Relaxed structures: P63/mmc Sr(10-11) on Pm-3m CsPbBr3(100)

3 cells of Sr(10-11) on 3 of CsPbBr3(100), with [2-1-1-3] along [011]; the film is strained by +3.9% and −2.9% in the plane and −0.4% along its normal. The learned potential PET-MAD placed the film on the substrate, for up to three pairs of terminations. DFT then relaxed up to 6 Å on each side of the interface, with the rest of the substrate held and the rest of the film rigid, and the same atoms of each slab alone.

The interface (Br36Cs12Pb12Sr24), relaxed in r2SCAN+rVV10:
84
Lattice="5.8804 5.8804 0 -11.7609 5.8804 0 0 0 48" pbc="T T F"
Pb -2.95 2.936 7.335
Pb 2.93 2.936 7.335
Pb -2.95 8.816 7.335
Br -0.008 2.933 7.702
Br -8.829 5.874 7.702
Br -2.949 5.874 7.702
Br 2.931 5.874 7.702
Br -5.888 8.814 7.702
Br -0.008 8.814 7.702
Br -2.949 2.935 10.165
Br 2.932 2.935 10.165
Cs -5.882 5.877 10.183
Cs -0.001 5.877 10.183
Br -2.949 8.816 10.165
Cs -5.882 11.757 10.183
Br -5.88 2.94 13.161
Pb -2.94 2.94 13.161
Br 0 2.94 13.161
Pb 2.94 2.94 13.161
Br -8.821 5.88 13.161
Br -2.94 5.88 13.161
Br 2.94 5.88 13.161
Br -5.88 8.821 13.161
Pb -2.94 8.821 13.161
Cs 0 0 16.101
Br -2.94 2.94 16.101
Br 2.94 2.94 16.101
Cs -5.88 5.88 16.101
Cs 0 5.88 16.101
Br -2.94 8.821 16.101
Br -5.88 2.94 19.041
Pb -2.94 2.94 19.041
Br 0 2.94 19.041
Pb 2.94 2.94 19.041
Br -8.821 5.88 19.041
Br -2.94 5.88 19.041
Br 2.94 5.88 19.041
Br -5.88 8.821 19.041
Pb -2.94 8.821 19.041
Cs 0 0 21.982
Br -2.94 2.94 21.982
Br 2.94 2.94 21.982
Cs -5.88 5.88 21.982
Cs 0 5.88 21.982
Br -2.94 8.821 21.982
Br -8.843 5.806 24.564
Br -5.845 8.735 24.642
Br -0.05 8.764 24.6
Br -0.011 2.904 24.718
Br 3.001 5.846 24.688
Pb -3.064 3.026 24.78
Br -2.978 5.894 24.763
Pb -8.695 8.667 24.778
Cs -6.009 5.756 26.568
Cs -0.018 5.928 26.592
Cs -5.731 11.609 26.65
Br -2.718 2.011 28.397
Br 2.011 3.297 28.457
Br -5.194 8.584 28.896
Pb -7.641 4.49 30.319
Sr -7.686 7.667 30.29
Sr -4.733 3.265 30.393
Sr 2.725 5.553 30.438
Sr -0.636 3.131 30.674
Sr -2.889 7.233 30.666
Sr -4.916 10.81 31.152
Sr -7.619 4.422 33.644
Sr 0.156 6.387 33.628
Sr 2.122 2.522 33.807
Sr -3.341 4.227 34.15
Sr 4.366 6.212 34.169
Sr -5.426 8.088 34.294
Sr -0.311 3.561 36.951
Sr -10.112 5.522 36.951
Sr -2.272 7.482 36.951
Sr -5.927 5.323 37.503
Sr 1.914 7.283 37.503
Sr -7.887 9.243 37.503
Sr -0.85 0.753 40.185
Sr -2.81 4.673 40.185
Sr -4.77 8.593 40.185
Sr 1.422 4.431 40.685
Sr -8.378 6.391 40.685
Sr -0.538 8.351 40.685

The strained slab of P63/mmc Sr(10-11) alone (Sr24), relaxed in r2SCAN+rVV10:
24
Lattice="5.8804 5.8804 0 -11.7609 5.8804 0 0 0 24" pbc="T T F"
Sr -5.156 3.479 6.899
Sr 2.692 5.44 6.899
Sr -7.119 7.4 6.899
Sr -0.89 3.212 7.398
Sr -2.86 7.132 7.401
Sr -4.816 11.05 7.406
Sr 2.198 2.583 10.094
Sr -7.6 4.543 10.093
Sr 0.237 6.503 10.09
Sr -3.39 4.309 10.63
Sr 4.448 6.271 10.632
Sr -5.351 8.23 10.631
Sr -0.238 3.681 13.367
Sr -10.039 5.641 13.367
Sr -2.198 7.601 13.367
Sr -5.853 5.442 13.919
Sr 1.987 7.402 13.919
Sr -7.813 9.362 13.919
Sr -0.776 0.872 16.601
Sr -2.736 4.792 16.601
Sr -4.696 8.713 16.601
Sr 1.496 4.551 17.101
Sr -8.304 6.511 17.101
Sr -0.464 8.471 17.101
